Relaxed point defects in Sr2As7I (P21/m)

Each is one defect in a periodic cell, named by the atoms that it adds and removes. Nearby atoms may have rearranged, and its site needn't be the most stable one. Unless it was free, the lattice is the bulk crystal's, which may come from another functional.

One interstitial H atom (As42HI6Sr12, charge +1), loosely relaxed in r2SCAN:
61
Lattice="6.5642 7.1443 0.0374 5.6794 0 12.0881 13.1284 -7.1443 0.0748" pbc="T T T"
As 3.016 1.818 0.41
As 9.739 1.693 0.56
As 16.292 1.787 0.589
H 5.427 3.341 0.791
As 5.393 1.804 0.91
As 12.05 -5.238 1.095
As 12.059 1.632 1.11
Sr 5.803 -2.279 1.818
Sr 12.323 -1.831 1.861
Sr 18.921 -1.32 1.896
As 2.079 0.505 2.239
As 8.608 -4.082 2.318
As 15.17 -4.068 2.35
As 8.592 0.39 2.309
As 8.579 2.975 2.293
As 15.205 0.459 2.353
As 5.339 1.802 3.378
As 11.869 -5.307 3.533
As 11.836 1.706 3.534
As 3.935 -0.131 3.605
As 17.014 -3.457 3.741
As 10.337 -0.153 3.84
As 10.322 -3.495 3.855
As 16.906 -0.003 3.942
As 10.281 3.53 3.864
I 6.976 -1.845 5.004
I 13.613 -1.832 5.014
I 20.221 -1.687 5.016
Sr 14.81 -5.373 5.526
Sr 8.161 1.65 5.51
Sr 14.679 1.8 5.541
Sr 17.25 -1.828 6.731
Sr 10.592 5.254 6.674
Sr 10.675 -1.791 6.763
I 5.147 1.844 7.034
I 11.703 1.708 7.203
I 18.369 1.784 7.209
As 15.033 0.001 8.316
As 14.956 -3.665 8.409
As 8.318 0.023 8.436
As 21.602 0.037 8.391
As 8.378 3.479 8.364
As 15.01 3.502 8.359
As 13.475 -1.793 8.722
As 20.049 -1.772 8.746
As 13.427 5.272 8.751
As 16.707 -3.111 9.917
As 10.086 -0.509 9.934
As 16.749 -0.507 9.873
As 23.347 -0.528 9.895
As 10.14 4.026 9.875
As 16.744 4.031 9.905
Sr 19.42 -5.276 10.304
Sr 13.125 1.697 10.264
Sr 19.575 1.723 10.365
As 13.287 -1.694 11.14
As 19.869 -1.686 11.166
As 13.28 5.079 11.173
As 9.035 -1.902 11.673
As 15.613 -1.77 11.655
As 22.192 -1.757 11.695

One interstitial H atom (As42HI6Sr12, charge -1), relaxed in r2SCAN:
61
Lattice="6.5642 7.1443 0.0374 5.6794 0 12.0881 13.1284 -7.1443 0.0748" pbc="T T T"
As 9.685 1.815 0.513
As 16.29 1.781 0.589
As 2.916 1.873 0.73
As 12.059 -5.372 1.035
As 12.016 1.791 1.032
As 5.295 2.023 1.008
Sr 5.851 -1.963 1.801
H 15.152 -2.252 1.944
Sr 12.375 -1.768 1.868
Sr 5.848 5.315 1.851
As 8.64 -4.035 2.302
As 2.057 0.205 2.346
As 8.552 0.507 2.272
As 15.177 0.455 2.34
As 8.578 3.111 2.279
As 15.06 -3.754 2.469
As 11.908 -5.403 3.449
As 5.253 1.809 3.431
As 11.823 1.767 3.453
As 4.002 -0.242 3.701
As 10.417 -3.536 3.804
As 10.301 -0.079 3.778
As 16.933 -0.089 3.849
As 10.329 3.624 3.809
As 16.937 -3.459 3.991
I 7.099 -1.874 5.003
I 20.177 -1.832 5.117
I 13.529 -1.601 5.065
Sr 14.811 -5.567 5.308
Sr 8.115 1.801 5.432
Sr 14.686 1.78 5.444
Sr 10.571 -1.906 6.676
Sr 10.69 5.322 6.69
Sr 17.208 -1.824 6.76
I 5.214 1.801 7.141
I 11.765 1.87 7.149
I 18.39 1.835 7.173
As 8.466 0.051 8.262
As 15.003 0.067 8.345
As 8.414 3.512 8.348
As 14.991 -3.642 8.403
As 21.59 0.072 8.351
As 14.933 3.468 8.456
As 13.491 -1.78 8.711
As 13.494 5.385 8.729
As 20.062 -1.756 8.76
As 10.218 -0.477 9.778
As 10.183 4.074 9.843
As 16.733 -3.063 9.926
As 16.749 -0.458 9.868
As 23.342 -0.463 9.866
As 16.712 4.085 9.927
Sr 6.484 1.775 10.32
Sr 12.922 1.687 10.356
Sr 19.599 1.74 10.357
As 13.314 -1.699 11.129
As 13.336 5.586 11.139
As 19.905 -1.69 11.171
As 9.094 -1.649 11.634
As 15.636 -1.72 11.667
As 22.245 -1.721 11.661

One interstitial H atom (As42HI6Sr12, atomic moments summing to 0.5 μB), relaxed in r2SCAN:
61
Lattice="6.5642 7.1443 0.0374 5.6794 0 12.0881 13.1284 -7.1443 0.0748" pbc="T T T"
As 9.699 1.82 0.517
As 16.341 1.768 0.57
As 2.975 1.87 0.678
As 12.025 1.814 1.049
As 5.349 1.973 0.987
As 12.1 -5.419 1.064
Sr 5.801 -1.889 1.799
Sr 5.799 5.305 1.834
H 15.131 -2.416 1.903
Sr 12.324 -1.677 1.859
As 2.17 0.057 2.136
As 8.679 -4.039 2.275
As 8.573 0.528 2.287
As 15.187 0.493 2.335
As 8.595 3.119 2.283
As 15.106 -3.865 2.491
As 5.299 1.809 3.4
As 11.906 -5.42 3.472
As 11.845 1.792 3.468
As 10.438 -3.532 3.797
As 3.844 -0.095 3.792
As 10.311 -0.042 3.813
As 10.352 3.658 3.806
As 16.918 -0.088 3.861
As 16.982 -3.469 3.981
I 7.075 -1.844 4.976
I 13.555 -1.68 5.044
I 20.171 -1.791 5.092
Sr 14.683 -5.416 5.426
Sr 8.162 1.834 5.473
Sr 14.708 1.797 5.474
Sr 10.593 -1.871 6.68
Sr 10.699 5.314 6.72
Sr 17.215 -1.823 6.775
I 5.212 1.792 7.116
I 11.762 1.851 7.149
I 18.325 1.825 7.208
As 8.463 0.063 8.28
As 14.998 0.057 8.347
As 14.967 -3.647 8.405
As 21.584 0.066 8.35
As 8.408 3.515 8.363
As 14.941 3.488 8.444
As 13.477 -1.779 8.716
As 13.493 5.394 8.724
As 20.054 -1.756 8.757
As 10.205 -0.478 9.801
As 16.72 -3.081 9.918
As 16.741 -0.47 9.873
As 23.329 -0.458 9.872
As 10.177 4.076 9.854
As 16.721 4.077 9.917
Sr 12.955 1.686 10.335
Sr 19.581 -5.368 10.369
Sr 19.6 1.739 10.376
As 13.299 -1.72 11.137
As 13.314 5.546 11.135
As 19.891 -1.69 11.171
As 9.072 -1.685 11.628
As 15.621 -1.741 11.659
As 22.227 -1.713 11.663
